Relaxed structures: amorphous Hf70Si24Sr6 oxide

A learned potential made each cell by melting and quenching, and DFT then relaxed it at 0 K.

A cell of the glass, with its volume free (Hf24O66Si8Sr2), relaxed in r2SCAN+rVV10:
100
Lattice="10.8717 0 0 0 10.8717 0 0 0 10.8717" pbc="T T T"
Hf 3.046 2.652 0.075
Hf 8.079 6.625 0.104
Hf 0.428 7.206 0.139
O 6.904 8.392 0.14
O 6.818 0.374 0.433
O 1.7 4.051 0.426
O 9.88 5.359 0.444
O 4.209 9.705 0.672
O 9.222 0.155 0.933
Sr 4.193 7.376 1.011
O 2.209 0.993 1.106
O 10.302 2.433 1.07
O 7.791 3.178 1.213
Hf 5.078 0.461 1.437
O 4.644 2.501 1.497
Hf 0.237 0.573 1.624
Hf 5.912 4.091 1.638
Hf 7.821 9.769 1.67
O 8.867 7.855 1.78
Hf 9.489 3.969 1.995
O 7.427 5.847 1.994
O 0.996 6.875 2.117
O 0.66 9.51 2.065
O 4.501 5.294 2.533
O 6.098 9.889 2.689
Si 1.373 8.348 2.85
Si 8.353 6.803 2.946
O 6.621 1.351 2.98
O 2.992 8.404 2.95
O 4.044 0.586 3.323
O 8.985 10.207 3.317
O 0.295 3.894 3.446
O 9.562 5.814 3.377
O 0.729 1.09 3.599
O 6.494 3.94 3.553
O 8.826 2.815 3.689
Si 7.202 2.551 3.916
Hf 0.697 5.801 3.92
O 7.62 7.581 4.095
Si 4.252 5.356 4.153
O 2.692 5.971 4.32
O 0.877 7.933 4.359
Hf 5.701 0.222 4.54
Hf 2.599 0.896 4.595
Hf 10.588 2.412 4.821
O 5.018 6.686 4.763
Hf 3.377 8.051 4.916
Si 8.931 10.308 4.912
O 4.169 4.056 5.102
O 2.262 9.928 5.118
O 5.003 9.207 5.238
O 6.703 1.925 5.336
O 7.348 10.078 5.328
O 9.395 0.909 5.45
O 1.705 2.498 5.62
Hf 6.631 8.097 5.7
O 9.783 9.184 5.716
O 4.159 0.839 5.949
O 0.271 5.713 5.911
O 9.577 3.598 6.256
O 8.576 6.266 6.407
Hf 0.782 9.289 6.389
Si 9.731 5.146 6.636
O 2.353 7.807 6.614
Hf 3.058 3.613 6.746
O 0.505 0.201 7.172
O 5.509 7.374 7.249
Sr 7.924 1.94 7.366
O 3.439 5.621 7.492
O 7.635 8.714 7.466
Hf 1.424 6.31 7.682
O 1.422 4.227 7.82
O 0.2 8.003 7.847
O 4.047 2.581 7.981
Hf 9.1 7.497 8.025
Hf 4.173 0.563 8.101
Si 4.82 6.197 8.124
O 5.784 4.879 8.192
O 10.105 5.491 8.207
O 5.73 10.309 8.376
O 2.698 10.214 8.525
Hf 10.867 0.926 8.929
Hf 6.24 8.506 9.03
O 8.896 0.494 9.085
O 7.522 6.799 9.067
O 9.803 2.757 9.343
O 1.527 2.229 9.478
O 6.854 2.729 9.455
O 4.705 7.104 9.483
Si 5.96 4.071 9.593
Hf 0.48 4.029 9.704
O 1.268 6.065 9.667
O 4.038 0.961 10.149
O 9.639 7.757 10.065
O 4.533 3.986 10.371
Hf 2.554 10.248 10.532
O 0.523 10.698 10.469
Hf 8.341 1.661 10.703
O 6.655 5.07 10.726
O 2.026 8.312 10.834

A cell of the glass, with its volume free (Hf24O66Si8Sr2), relaxed in r2SCAN+rVV10:
100
Lattice="10.8402 0 0 0 10.8402 0 0 0 10.8402" pbc="T T T"
O 8.42 0.201 0.179
O 0.407 4.492 0.157
Hf 8.688 7.35 0.366
O 2.241 1.192 0.614
Hf 4.132 0.276 0.695
O 6.629 7.048 0.853
Hf 6.663 4.939 1.033
O 8.599 5.425 1.001
O 0.011 2.131 1.132
O 7.45 3.139 1.15
Hf 9.45 3.535 1.175
O 0.465 9.813 1.243
O 4.936 9.166 1.262
Hf 3.085 8.174 1.491
O 2.218 6.231 1.68
O 10.293 7.359 1.696
Si 8.203 10.609 1.719
O 3.258 3.892 1.834
O 8.322 8.929 1.886
Hf 0.902 0.779 2.161
O 4.468 1.585 2.249
O 6.71 10.753 2.262
O 9.485 0.222 2.581
O 2.947 10.193 2.649
Si 3.351 2.603 2.838
O 5.809 4.929 2.845
O 4.446 7.328 2.793
O 10.656 4.539 2.885
Hf 6.164 8.655 2.857
Hf 0.645 6.314 2.969
Hf 10.151 9.056 3.022
Hf 3.778 5.395 3.079
O 1.66 8.216 3.147
O 8.995 2.851 3.23
Sr 6.652 2.188 3.296
O 1.992 1.933 3.375
Si 2.101 9.6 3.9
O 7.202 7.315 3.973
O 0.676 10.413 3.954
O 3.912 3.45 4.141
Si 9.709 3.969 4.132
O 10.419 7.405 4.262
O 2.201 5.895 4.416
O 5.343 9.592 4.389
O 8.657 5.168 4.513
O 8.9 9.346 4.703
Hf 6.613 5.436 4.757
O 7.221 0.566 4.992
O 4.58 5.808 5.131
O 6.362 3.559 5.309
O 10.639 3.645 5.417
O 2.511 9.492 5.437
Si 5.77 10.783 5.385
Hf 8.817 7.404 5.482
O 4.72 1.141 5.653
Si 3.08 5.919 5.845
Hf 4.538 3.233 6.107
O 7.275 6.335 6.45
Hf 8.385 10.467 6.391
O 2.858 4.504 6.561
O 10.16 6.388 6.658
O 2.932 7.281 6.725
Sr 1.151 1.138 6.826
O 9.458 1.253 6.806
O 6.243 10.211 6.882
Si 2.56 8.867 6.967
O 9.058 8.624 7.136
Hf 10.557 4.474 7.254
O 5.378 4.408 7.614
O 3.507 9.936 7.71
O 3.798 2.16 7.758
O 8.624 4.097 7.778
O 1.11 8.941 7.75
Hf 5.021 0.47 8.227
O 0.605 3.001 8.2
O 6.494 1.999 8.342
Hf 6.984 5.566 8.268
Hf 8.488 2.148 8.425
Hf 10.455 7.484 8.36
O 0.785 5.745 8.522
O 8.215 10.836 8.505
O 5.878 7.102 8.658
Hf 4.563 3.398 9.244
O 0.781 0.654 9.268
O 8.8 6.556 9.306
O 2.734 3.949 9.831
O 9.815 9.076 9.832
Si 8.427 9.967 9.802
O 5.247 10.129 9.799
O 6.031 4.628 10.032
O 4.615 1.633 10.148
O 9.478 2.703 10.052
O 0.958 7.623 10.118
Hf 0.976 2.542 10.158
Hf 5.425 8.14 10.219
O 7.435 8.775 10.183
Hf 1.018 9.729 10.151
Hf 1.803 5.746 10.332
O 3.712 7.019 10.675
O 2.876 9.571 10.809

A cell of the glass, with its volume free (Hf23O64Si8Sr2), relaxed in r2SCAN+rVV10:
97
Lattice="10.8158 0 0 0 10.8158 0 0 0 10.8158" pbc="T T T"
Hf 2.185 4.229 0.021
O 4.37 3.962 0.115
Si 0.111 6.385 0.086
O 0.744 2.664 0.18
O 5.495 0.464 0.56
O 2.805 1.3 0.73
O 9.559 6.975 0.699
O 8.939 1.865 0.998
O 2.385 9.349 0.952
O 1.238 5.877 1.149
O 6.001 5.852 1.181
Hf 8.844 8.83 1.445
O 9.707 4.341 1.6
O 3.771 6.811 1.558
O 7.554 10.341 1.68
Hf 8.157 5.625 1.888
O 7.354 7.682 1.871
O 4.793 9.123 1.933
O 2.683 3.902 2.012
Hf 5.238 4.052 2.067
O 7.155 3.833 2.182
O 4.828 2.132 2.544
Hf 5.735 0.076 2.645
Hf 2.796 1.718 2.741
Hf 2.477 5.86 2.749
Hf 5.516 7.28 2.777
Hf 2.693 9.257 2.877
O 1.52 0.12 3.052
O 9.874 8.885 3.131
Sr 9.138 2.647 3.247
O 9.638 6.26 3.234
O 1.299 7.59 3.257
O 3.873 0.052 3.512
O 4.489 5.33 3.536
Si 10.523 7.491 3.698
O 6.992 6.035 3.786
O 7.094 0.935 3.891
O 1.506 2.504 4.128
O 6.219 9.138 4.062
O 3.864 7.771 4.196
O 9.847 0.659 4.351
O 2.095 5.153 4.575
O 7.279 3.368 4.876
Hf 0.772 0.743 4.993
Sr 8.534 9.779 5.119
Si 6.787 1.849 5.171
O 10.369 7.54 5.331
O 5.198 1.821 5.476
Hf 6.837 5.193 5.597
O 1.491 9.737 5.594
O 10.348 4.803 5.741
Hf 3.613 5.871 5.662
Hf 5.313 8.712 5.756
Hf 1.246 3.653 5.91
O 5.492 6.747 6.035
O 4.92 4.322 6.161
Si 9.913 6.258 6.259
O 7.573 1.252 6.455
O 0.321 2.024 6.451
O 2.923 2.609 6.454
O 8.287 6.377 6.51
Si 4.474 2.77 6.582
O 2.776 7.491 6.646
O 3.909 9.803 6.634
Si 2.454 9.137 6.722
O 6.908 9.124 6.876
O 2.228 5.127 7.108
O 7.542 4.19 7.49
O 10.553 6.558 7.717
O 9.387 9.613 7.798
O 5.195 2.443 8.017
Hf 7.418 2.326 8.146
O 1.647 8.926 8.134
Si 7.8 9.31 8.239
Hf 1.647 6.702 8.267
Hf 7.746 5.921 8.684
O 5.859 5.805 8.921
O 7.238 10.623 9.009
O 7.854 7.912 9.065
O 9.027 2.04 9.221
Hf 10.776 9.532 9.235
O 3.793 0.274 9.383
O 2.613 2.679 9.453
O 0.922 0.378 9.601
O 2.839 5.832 9.706
O 0.255 5.036 9.937
O 4.634 8.144 9.881
Hf 4.619 1.962 9.98
O 0.611 7.647 9.972
O 6.626 2.273 10.062
Si 1.739 1.54 10.287
O 8.294 4.937 10.286
Hf 4.712 6.271 10.423
O 9.398 9.929 10.647
Hf 9.622 3.389 10.689
Hf 7.752 0.683 10.805
Hf 4.072 9.743 10.806

A cell of the glass, with its volume free (Hf24O66Si8Sr2), relaxed in r2SCAN+rVV10:
100
Lattice="10.8239 0 0 0 10.8239 0 0 0 10.8239" pbc="T T T"
O 4.427 8.603 0.197
O 7.175 9.732 0.233
Hf 5.648 4.342 0.631
Hf 2.475 7.226 0.551
O 8.61 1.057 0.818
O 0.847 6.133 0.83
O 0.714 3.322 0.893
Hf 6.393 8.098 0.867
O 9.212 5.06 1.083
Hf 1.303 10.225 1.312
O 3.176 0.341 1.43
O 6.564 6.056 1.353
Hf 2.424 2.429 1.576
O 3.65 6.037 1.719
O 4.269 3.403 1.754
O 5.897 1.248 1.881
O 10.364 9.551 2.026
Hf 0.173 4.807 2.219
O 2.192 8.531 2.246
O 6.765 3.818 2.426
O 7.878 7.703 2.632
Hf 8.002 5.477 2.736
O 5.651 9.051 2.655
Hf 4.667 10.755 2.742
O 2.071 4.162 2.841
O 1.067 0.886 2.87
Sr 8.165 1.815 2.878
Si 3.196 5.337 3.138
O 10.019 6.425 3.168
O 9.531 3.761 3.336
Hf 9.708 8.366 3.339
Hf 5.172 2.92 3.537
O 3.244 1.875 3.607
O 4.489 4.838 4
O 2.249 6.343 3.987
O 3.075 10.206 3.988
Si 2.147 0.731 4.063
Hf 6.521 8.049 4.285
O 5.506 0.94 4.367
Hf 2.525 8.231 4.362
O 8.305 9.524 4.443
O 6.837 6.056 4.543
O 4.506 7.785 4.656
O 9.347 1.156 4.79
O 6.661 3.198 4.955
O 0.403 8.626 5.007
Hf 9.901 3.179 5.328
O 9.495 5.131 5.519
Si 8.623 10.757 5.54
O 1.678 0.719 5.597
O 1.003 3.352 5.596
O 4.319 3.119 5.731
Hf 5.696 4.784 5.988
O 6.451 8.512 6.185
Hf 5.778 1.648 6.296
O 7.299 0.328 6.379
O 2.911 8.774 6.393
Hf 2.521 2.511 6.492
Si 10.536 8.711 6.511
O 9.638 10.063 6.618
O 3.936 5.862 6.716
O 9.465 7.507 6.702
Si 10.015 5.928 6.794
Hf 4.703 7.77 6.786
O 0.803 6.194 6.88
O 4.001 0.836 6.982
O 8.967 2.688 6.956
O 6.284 3.34 7.452
O 6.315 6.151 7.507
Hf 2.417 10.49 7.473
O 0.692 8.91 7.852
O 1.449 1.398 8.04
Hf 2.309 5.65 8.038
O 2.687 3.664 8.063
O 9.451 5.107 8.054
O 4.969 8.846 8.414
Sr 7.536 9.367 8.367
Hf 8.023 3.196 8.583
O 7.902 1.138 9.078
Si 6.497 6.018 9.143
O 2.852 10.04 9.303
O 0.949 4.82 9.363
O 2.735 6.953 9.411
Si 0.036 8.683 9.434
O 10.094 7.289 9.525
O 9.791 9.877 9.484
Hf 1.363 2.835 9.576
O 9.895 2.944 9.621
O 7.712 5.025 9.639
Si 4.348 9.61 9.707
O 5.179 0.152 9.822
O 5.147 5.413 9.822
O 6.877 7.454 9.79
Hf 9.956 5.383 10.038
Hf 9.715 0.967 10.121
O 6.54 2.91 10.42
O 3.005 2.635 10.545
O 1.121 8.791 10.635
O 0.806 0.889 10.816
Hf 6.675 0.93 10.819

A cell of the glass, with its volume free (Hf23O64Si8Sr2), relaxed in r2SCAN+rVV10:
97
Lattice="10.7109 0 0 0 10.7109 0 0 0 10.7109" pbc="T T T"
Si 6.487 10.379 0.046
O 1.368 0.751 0.378
O 7.68 0.709 0.568
O 3.652 2.12 0.905
O 1.123 6.813 0.907
Si 4.93 6.025 1.137
O 9.373 6.013 1.056
O 6.37 6.802 1.059
O 3.578 6.944 1.15
O 8.63 8.506 1.102
O 1.196 4.155 1.259
O 5.985 9.451 1.257
O 9.916 1.936 1.379
Hf 1.568 2.256 1.651
O 6.884 2.972 2.115
Hf 10.294 7.581 2.138
Sr 3.714 9.537 2.204
O 4.935 4.91 2.32
Hf 8.301 1.367 2.441
Hf 4.862 2.736 2.441
O 0.828 9.203 2.427
Hf 7.077 8.341 2.609
Sr 2.276 5.547 2.963
O 2.946 3.114 3.082
O 7.391 10.368 3.22
O 1.63 0.931 3.255
O 4.816 0.873 3.301
O 7.667 6.291 3.351
O 5.292 7.947 3.39
Si 0.592 10.406 3.5
O 9.018 8.467 3.638
O 9.805 0.305 3.658
O 10.65 6.5 3.747
Hf 7.212 4.342 3.784
O 8.433 2.671 3.956
O 0.563 3.522 4.214
O 5.748 3.126 4.405
O 3.105 7.077 4.762
Si 4.842 0.54 4.918
Hf 8.982 6.797 4.867
Hf 2.273 2.837 4.987
O 1.038 9.794 4.976
O 3.963 9.866 5.09
Hf 8.073 10.096 5.115
O 3.567 4.47 5.179
O 8.668 4.696 5.304
Hf 5.38 7.329 5.275
O 7.202 8.199 5.345
Hf 9.817 2.866 5.393
O 6.014 5.457 5.383
O 6.31 0.274 5.548
O 3.968 1.777 5.617
O 9.072 0.964 6.022
Hf 2.572 8.713 5.952
O 0.968 1.733 6.142
Hf 5.198 3.6 6.251
Hf 2.862 5.814 6.507
O 1.32 7.084 6.586
O 9.558 9.09 6.594
Hf 0.022 0 6.666
O 1.887 4.018 6.82
O 9.284 6.571 6.83
O 4.096 7.609 6.881
O 10.019 3.388 7.329
O 7.074 3.643 7.334
O 1.481 9.505 7.544
O 5.299 2.069 7.748
O 4.35 4.991 7.738
Hf 8.707 4.906 7.76
Hf 10.636 7.609 7.933
Hf 1.204 2.699 8.178
O 0.059 0.89 8.49
Si 6.691 2.56 8.54
O 7.197 6.045 8.541
O 2.578 1.115 8.679
O 0.038 5.699 8.739
O 8.022 1.713 8.835
Si 3.783 5.05 9.281
O 2.925 3.658 9.375
O 2.781 6.336 9.419
O 9.086 7.635 9.468
O 1.028 8.126 9.575
Hf 1.508 10.194 9.618
Hf 4.191 1.901 9.65
O 7.35 9.472 9.699
O 0.159 3.023 9.862
O 5.933 2.987 9.903
O 8.717 4.485 9.867
O 5.195 0.262 10.051
Hf 9.527 1.454 10.111
O 9.971 10.087 10.156
Hf 7.756 6.207 10.349
Si 8.788 9.002 10.261
O 4.924 5.266 10.395
Hf 10.669 4.976 10.621
Si 2.3 7.468 10.591
O 2.882 9.033 10.662

A cell of the glass, with its volume free (Hf23O64Si8Sr2), relaxed in r2SCAN+rVV10:
97
Lattice="10.7315 0 0 0 10.7315 0 0 0 10.7315" pbc="T T T"
O 2.686 5.453 0.03
O 1.016 1.162 0.051
O 0.453 7.674 0.06
O 6.108 1.489 0.223
Si 5.575 10.677 0.292
O 9.124 9.702 0.572
O 8.021 7.288 0.699
O 7.447 3.95 0.772
O 3.295 2.813 1.109
Hf 5.276 3.39 1.132
Si 3.772 6.159 1.103
O 4.141 10.615 1.135
Hf 9.958 0.682 1.166
O 6.385 9.563 1.179
Hf 1.531 4.093 1.475
Hf 2.48 0.996 1.627
Hf 8.636 5.414 1.565
O 3.315 7.671 1.671
O 4.905 5.161 1.811
O 10.661 5.329 2.031
O 8.759 1.901 2.148
Hf 8.161 8.653 2.228
O 0.852 10.567 2.205
O 2.558 5.522 2.401
O 0.966 2.473 2.517
Hf 4.836 8.804 2.494
Hf 1.183 7.005 2.605
O 6.103 2.425 2.701
O 10.181 8.074 2.671
O 7.964 6.725 3.017
Si 7.675 2.59 3.112
O 7.989 4.186 3.346
O 9.063 10.261 3.306
O 3.011 1.263 3.495
O 6.723 9.316 3.604
O 5.39 7.227 3.672
Hf 0.2 9.581 3.878
O 1.77 8.358 3.997
O 4.182 9.619 4.08
Hf 6.797 5.715 4.363
O 7.718 1.796 4.569
Hf 1.515 2.05 4.555
O 0.846 6.164 4.569
O 5.389 4.367 4.746
Sr 4.92 1.921 4.834
O 2.654 4.046 4.756
Hf 7.754 10.477 4.921
O 0.339 0.508 5.093
O 0.219 3.575 5.241
Si 1.287 4.773 5.269
Hf 5.22 8.485 5.39
O 3.501 7.24 5.765
O 10.566 8.687 5.757
O 6.024 0.03 5.927
O 8.139 5.563 5.872
O 7.286 8.593 6.004
Hf 4.159 5.181 6.109
O 5.793 6.49 6.111
Hf 1.607 7.589 6.102
O 2.624 1.689 6.184
Sr 8.889 3.062 6.369
O 1.87 5.418 6.68
O 8.709 10.62 6.703
O 4.435 3.309 6.966
O 2.029 9.484 7.044
Hf 10.703 10.318 7.036
Hf 7.532 6.974 7.191
O 5.022 8.936 7.398
Si 3.284 2.325 7.517
O 0.013 1.472 7.638
Hf 6.795 10.201 7.815
O 10.69 4.382 8.207
O 9.328 6.634 8.174
O 7.138 1.37 8.334
O 3.947 5.527 8.29
O 3.734 1.071 8.417
O 1.517 7.164 8.394
Hf 3.581 9.863 8.358
O 2.234 3.141 8.46
O 8.239 4.046 8.539
O 7.855 8.694 8.649
O 6.531 6.147 8.668
Si 9.405 5.138 8.844
O 10.689 9.239 8.849
Hf 1.928 5.149 8.893
Hf 0.363 2.374 9.331
Si 5.217 5.59 9.378
Si 1.198 8.342 9.521
O 5.438 10.134 9.507
Hf 7.432 2.671 9.778
O 5.478 4.009 9.871
O 2.512 9.188 9.868
Hf 9.184 7.941 9.976
O 9.298 1.911 10.242
O 0.809 4.013 10.395
O 9.417 5.63 10.368
O 4.827 6.624 10.577
